Relaxed structures: CsK2At3

In CsK2At3, a fraction x of the K atoms was replaced by Rb. Every composition used one cell of 12 atoms with 4 of these sites, and the atoms and the lattice relaxed.

CsK2At3 (started in P-3m1), relaxed in N12 (VASP):
{"group": "C2/m", "cell": {"a": 9.208, "b": 5.317, "c": 13.095, "beta": 90.0}, "sites": [["At", "2c", 0, 0, 0.5], ["At", "4i", 0.1667, 0.5, 0.1881], ["Cs", "2a", 0, 0, 0], ["K", "4i", 0.1666, 0.5, 0.6562]]}

CsK2At3 (P-3m1), relaxed in optB88-vdW (CP2K):
{"group": "P-3m1", "cell": {"a": 5.24, "c": 13.007}, "sites": [["At", "1b", 0, 0, 0.5], ["At", "2d", "1/3", "2/3", 0.1911], ["Cs", "1a", 0, 0, 0], ["K", "2d", "1/3", "2/3", 0.6549]]}

Cs2RbK3At6 (Cm), relaxed in PBEsol (our DFT code):
{"group": "Cm", "cell": {"a": 27.382, "b": 5.249, "c": 9.092, "beta": 109.39}, "sites": [["At", "2a", 0.0904, 0.5, 0.9307], ["At", "2a", 0.0926, 0, 0.419], ["At", "2a", 0.2513, 0, 0.2576], ["At", "2a", 0.2535, 0.5, 0.7472], ["At", "2a", 0.405, 0, 0.075], ["At", "2a", 0.4071, 0.5, 0.5704], ["Cs", "2a", 0.0004, 0.5, 0.4989], ["Cs", "2a", 0.4972, 0.5, 0.9986], ["K", "2a", 0.1719, 0.5, 0.3387], ["K", "2a", 0.3281, 0.5, 0.1628], ["K", "2a", 0.3307, 0, 0.6627], ["Rb", "2a", 0.1718, 0, 0.8383]]}

Cs2RbK3At6 (Cm), relaxed in r2SCAN (our DFT code):
{"group": "Cm", "cell": {"a": 27.876, "b": 5.324, "c": 9.224, "beta": 109.31}, "sites": [["At", "2a", 0.091, 0.5, 0.2506], ["At", "2a", 0.0933, 0, 0.767], ["At", "2a", 0.2514, 0, 0.2451], ["At", "2a", 0.2534, 0.5, 0.7598], ["At", "2a", 0.4045, 0, 0.7347], ["At", "2a", 0.4064, 0.5, 0.2428], ["Cs", "2a", 0.0004, 0.5, 0.5018], ["Cs", "2a", 0.4973, 0.5, 0.9959], ["K", "2a", 0.1722, 0.5, 0.0054], ["K", "2a", 0.3278, 0.5, 0.4932], ["K", "2a", 0.3303, 0, 0.9982], ["Rb", "2a", 0.1721, 0, 0.5055]]}

Cs2RbK3At6 (Cm), relaxed in N12 (VASP):
{"group": "Cm", "cell": {"a": 27.936, "b": 5.355, "c": 9.277, "beta": 109.39}, "sites": [["At", "2a", 0.0906, 0.5, 0.2507], ["At", "2a", 0.0927, 0, 0.7659], ["At", "2a", 0.2514, 0, 0.2454], ["At", "2a", 0.2534, 0.5, 0.7593], ["At", "2a", 0.4051, 0, 0.7358], ["At", "2a", 0.407, 0.5, 0.2429], ["Cs", "2a", 0.0002, 0.5, 0.5015], ["Cs", "2a", 0.4975, 0.5, 0.9963], ["K", "2a", 0.1719, 0.5, 0.0051], ["K", "2a", 0.3283, 0.5, 0.4936], ["K", "2a", 0.3303, 0, 0.9983], ["Rb", "2a", 0.1718, 0, 0.5053]]}

Cs2RbK3At6 (Cm), relaxed in optB88-vdW (CP2K):
{"group": "Cm", "cell": {"a": 27.7, "b": 5.28, "c": 9.151, "beta": 109.27}, "sites": [["At", "2a", 0.0917, 0.5, 0.2507], ["At", "2a", 0.0942, 0, 0.7686], ["At", "2a", 0.2514, 0, 0.2446], ["At", "2a", 0.2536, 0.5, 0.7605], ["At", "2a", 0.4033, 0, 0.7329], ["At", "2a", 0.4057, 0.5, 0.2428], ["Cs", "2a", 0.0007, 0.5, 0.5023], ["Cs", "2a", 0.4969, 0.5, 0.9952], ["K", "2a", 0.1726, 0.5, 0.0059], ["K", "2a", 0.3272, 0.5, 0.4924], ["K", "2a", 0.3303, 0, 0.9983], ["Rb", "2a", 0.1724, 0, 0.5057]]}

CsRbKAt3 (C2/m), relaxed in PBEsol (our DFT code):
{"group": "C2/m", "cell": {"a": 27.532, "b": 5.287, "c": 9.154, "beta": 109.41}, "sites": [["At", "2a", 0, 0, 0], ["At", "2d", 0, 0.5, 0.5], ["At", "4i", 0.1564, 0.5, 0.3335], ["At", "4i", 0.1607, 0, 0.8172], ["Cs", "4i", 0.2469, 0, 0.2498], ["K", "4i", 0.0781, 0, 0.4128], ["Rb", "4i", 0.0809, 0.5, 0.913]]}

CsRbKAt3 (C2/m), relaxed in r2SCAN (our DFT code):
{"group": "C2/m", "cell": {"a": 28.023, "b": 5.365, "c": 9.296, "beta": 109.36}, "sites": [["At", "2a", 0, 0, 0], ["At", "2d", 0, 0.5, 0.5], ["At", "4i", 0.1559, 0, 0.479], ["At", "4i", 0.1601, 0.5, 0.0034], ["Cs", "4i", 0.247, 0.5, 0.7442], ["K", "4i", 0.0778, 0.5, 0.2432], ["Rb", "4i", 0.0806, 0, 0.7483]]}

CsRbKAt3 (C2/m), relaxed in N12 (VASP):
{"group": "C2/m", "cell": {"a": 28.106, "b": 5.396, "c": 9.346, "beta": 109.41}, "sites": [["At", "2a", 0, 0, 0], ["At", "2d", 0, 0.5, 0.5], ["At", "4i", 0.1565, 0, 0.8324], ["At", "4i", 0.1605, 0.5, 0.3182], ["Cs", "4i", 0.2475, 0.5, 0.7501], ["K", "4i", 0.0784, 0.5, 0.9131], ["Rb", "4i", 0.0805, 0, 0.4127]]}

CsRbKAt3 (C2/m), relaxed in optB88-vdW (CP2K):
{"group": "C2/m", "cell": {"a": 27.833, "b": 5.324, "c": 9.225, "beta": 109.34}, "sites": [["At", "2a", 0, 0, 0], ["At", "2d", 0, 0.5, 0.5], ["At", "4i", 0.1547, 0, 0.4765], ["At", "4i", 0.1596, 0.5, 0.0041], ["Cs", "4i", 0.2463, 0.5, 0.743], ["K", "4i", 0.0772, 0.5, 0.2423], ["Rb", "4i", 0.0805, 0, 0.7485]]}

Cs2Rb3KAt6 (Cm), relaxed in PBEsol (our DFT code):
{"group": "Cm", "cell": {"a": 27.689, "b": 5.321, "c": 9.215, "beta": 109.43}, "sites": [["At", "2a", 0.0905, 0.5, 0.9304], ["At", "2a", 0.0924, 0, 0.4192], ["At", "2a", 0.2466, 0, 0.2528], ["At", "2a", 0.2486, 0.5, 0.7424], ["At", "2a", 0.4102, 0, 0.0795], ["At", "2a", 0.4117, 0.5, 0.5758], ["Cs", "2a", 0, 0, 0.001], ["Cs", "2a", 0.0022, 0.5, 0.5012], ["K", "2a", 0.1695, 0.5, 0.3363], ["Rb", "2a", 0.1695, 0, 0.8361], ["Rb", "2a", 0.3282, 0.5, 0.1625], ["Rb", "2a", 0.3304, 0, 0.6628]]}

Cs2Rb3KAt6 (Cm), relaxed in r2SCAN (our DFT code):
{"group": "Cm", "cell": {"a": 28.193, "b": 5.402, "c": 9.359, "beta": 109.38}, "sites": [["At", "2a", 0.091, 0.5, 0.2508], ["At", "2a", 0.0931, 0, 0.7665], ["At", "2a", 0.2465, 0, 0.2402], ["At", "2a", 0.2486, 0.5, 0.7551], ["At", "2a", 0.4094, 0, 0.7395], ["At", "2a", 0.4114, 0.5, 0.2479], ["Cs", "2a", 0.0026, 0.5, 0.504], ["Cs", "2a", 0.4997, 0.5, 0.9984], ["K", "2a", 0.1698, 0.5, 0.003], ["Rb", "2a", 0.1697, 0, 0.5031], ["Rb", "2a", 0.3277, 0.5, 0.4931], ["Rb", "2a", 0.3305, 0, 0.9984]]}

Cs2Rb3KAt6 (Cm), relaxed in N12 (VASP):
{"group": "Cm", "cell": {"a": 28.286, "b": 5.432, "c": 9.409, "beta": 109.43}, "sites": [["At", "2a", 0.0905, 0.5, 0.2508], ["At", "2a", 0.0925, 0, 0.7656], ["At", "2a", 0.2466, 0, 0.2407], ["At", "2a", 0.2487, 0.5, 0.7548], ["At", "2a", 0.4098, 0, 0.7403], ["At", "2a", 0.4119, 0.5, 0.2479], ["Cs", "2a", 0.0024, 0.5, 0.5039], ["Cs", "2a", 0.4998, 0.5, 0.9984], ["K", "2a", 0.1695, 0.5, 0.0029], ["Rb", "2a", 0.1695, 0, 0.503], ["Rb", "2a", 0.3282, 0.5, 0.4933], ["Rb", "2a", 0.3305, 0, 0.9985]]}

Cs2Rb3KAt6 (Cm), relaxed in optB88-vdW (CP2K):
{"group": "Cm", "cell": {"a": 28.007, "b": 5.362, "c": 9.29, "beta": 109.36}, "sites": [["At", "2a", 0.0917, 0.5, 0.2509], ["At", "2a", 0.094, 0, 0.7679], ["At", "2a", 0.2464, 0, 0.2395], ["At", "2a", 0.2486, 0.5, 0.7555], ["At", "2a", 0.4086, 0, 0.7382], ["At", "2a", 0.4107, 0.5, 0.2478], ["Cs", "2a", 0.0029, 0.5, 0.5043], ["Cs", "2a", 0.4995, 0.5, 0.9981], ["K", "2a", 0.1701, 0.5, 0.0033], ["Rb", "2a", 0.17, 0, 0.5033], ["Rb", "2a", 0.3271, 0.5, 0.4927], ["Rb", "2a", 0.3303, 0, 0.9984]]}

CsRb2At3 (P-3m1), relaxed in HSE06 (our DFT code):
{"group": "P-3m1", "cell": {"a": 5.472, "c": 13.438}, "sites": [["At", "1b", 0, 0, 0.5], ["At", "2d", "1/3", "2/3", 0.1781], ["Cs", "1a", 0, 0, 0], ["Rb", "2d", "1/3", "2/3", 0.6611]]}

CsRb2At3 (P-3m1), relaxed in PBEsol (our DFT code):
{"group": "P-3m1", "cell": {"a": 5.355, "c": 13.126}, "sites": [["At", "1b", 0, 0, 0.5], ["At", "2d", "1/3", "2/3", 0.1781], ["Cs", "1a", 0, 0, 0], ["Rb", "2d", "1/3", "2/3", 0.6608]]}

CsRb2At3 (P-3m1), relaxed in N12 (VASP):
{"group": "P-3m1", "cell": {"a": 5.47, "c": 13.427}, "sites": [["At", "1b", 0, 0, 0.5], ["At", "2d", "1/3", "2/3", 0.1782], ["Cs", "1a", 0, 0, 0], ["Rb", "2d", "1/3", "2/3", 0.6611]]}

CsRb2At3 (started in P-3m1), relaxed in optB88-vdW (CP2K):
{"group": "C2/m", "cell": {"a": 9.356, "b": 5.402, "c": 13.28, "beta": 90.0}, "sites": [["At", "2c", 0, 0, 0.5], ["At", "4i", 0.1666, 0.5, 0.1807], ["Cs", "2a", 0, 0, 0], ["Rb", "4i", 0.1668, 0.5, 0.6599]]}
